Relaxed crystal structures

AuGa4 (Ccce), relaxed in r2SCAN:
{"group": "Ccce", "origin": 2, "cell": {"a": 5.646, "b": 11.684, "c": 5.584}, "sites": [["Au", "4a", 0, 0.25, 0.25], ["Ga", "16i", 0.1827, 0.1057, 0.5682]]}

AuGa4 (Im-3m), relaxed in r2SCAN:
{"group": "Im-3m", "cell": {"a": 5.996}, "sites": [["Au", "2a", 0, 0, 0], ["Ga", "8c", 0.25, 0.25, 0.25]]}

AuGa8 (I4/mmm), relaxed in PBEsol:
{"group": "I4/mmm", "cell": {"a": 8.763, "c": 4.081}, "sites": [["Au", "2a", 0, 0, 0], ["Ga", "8h", 0.3364, 0.3364, 0], ["Ga", "8i", 0.3307, 0, 0]]}

AuGa8 (R-3m), relaxed in r2SCAN:
{"group": "R-3m", "cell": {"a": 8.378, "c": 8.206}, "sites": [["Au", "3a", 0, 0, 0], ["Ga", "6c", 0, 0, 0.3272], ["Ga", "18f", 0.3289, 0, 0]]}

AuGa8 (I4/mmm), relaxed in r2SCAN:
{"group": "I4/mmm", "cell": {"a": 8.798, "c": 4.091}, "sites": [["Au", "2a", 0, 0, 0], ["Ga", "8h", 0.3363, 0.3363, 0], ["Ga", "8i", 0.3307, 0, 0]]}

AuZn4Ga4 (I4/mmm), relaxed in r2SCAN:
{"group": "I4/mmm", "cell": {"a": 8.467, "c": 4.028}, "sites": [["Au", "2a", 0, 0, 0], ["Zn", "8h", 0.3346, 0.3346, 0], ["Ga", "8i", 0.3279, 0, 0]]}

AuGa9 (R32), relaxed in r2SCAN:
{"group": "R32", "cell": {"a": 10.379, "c": 6.224}, "sites": [["Au", "3a", 0, 0, 0], ["Ga", "9d", 0.2543, 0, 0], ["Ga", "18f", 0.1976, 0.1858, 0.2932]]}

AuGa5 (I4/mcm), relaxed in PBEsol:
{"group": "I4/mcm", "cell": {"a": 6.381, "c": 10.59}, "sites": [["Au", "4a", 0, 0, 0.25], ["Ga", "4c", 0, 0, 0], ["Ga", "16l", 0.357, 0.857, 0.1329]]}

MgAuGa4 (I4/mcm), relaxed in r2SCAN:
{"group": "I4/mcm", "cell": {"a": 6.492, "c": 10.484}, "sites": [["Au", "4a", 0, 0, 0.25], ["Mg", "4c", 0, 0, 0], ["Ga", "16l", 0.3579, 0.8579, 0.1387]]}

MgAuGa4 (I4/mcm), relaxed in PBEsol:
{"group": "I4/mcm", "cell": {"a": 6.453, "c": 10.493}, "sites": [["Au", "4a", 0, 0, 0.25], ["Mg", "4c", 0, 0, 0], ["Ga", "16l", 0.3571, 0.8571, 0.1385]]}

MgAuGa (P-62m), relaxed in PBEsol:
{"group": "P-62m", "cell": {"a": 7.35, "c": 3.362}, "sites": [["Mg", "3g", 0.6171, 0, 0.5], ["Ga", "3f", 0.282, 0, 0], ["Au", "2c", "1/3", "2/3", 0], ["Au", "1b", 0, 0, 0.5]]}

CuAuGa8 (Cmmm), relaxed in r2SCAN:
{"group": "Cmmm", "cell": {"a": 5.692, "b": 11.387, "c": 5.647}, "sites": [["Cu", "2a", 0, 0, 0], ["Au", "2c", 0.5, 0, 0.5], ["Ga", "16r", 0.2395, 0.1388, 0.2443]]}

AuGa4 (I4/mmm), relaxed in r2SCAN:
{"group": "I4/mmm", "cell": {"a": 4.04, "c": 11.737}, "sites": [["Au", "2a", 0, 0, 0], ["Ga", "8g", 0, 0.5, 0.143]]}
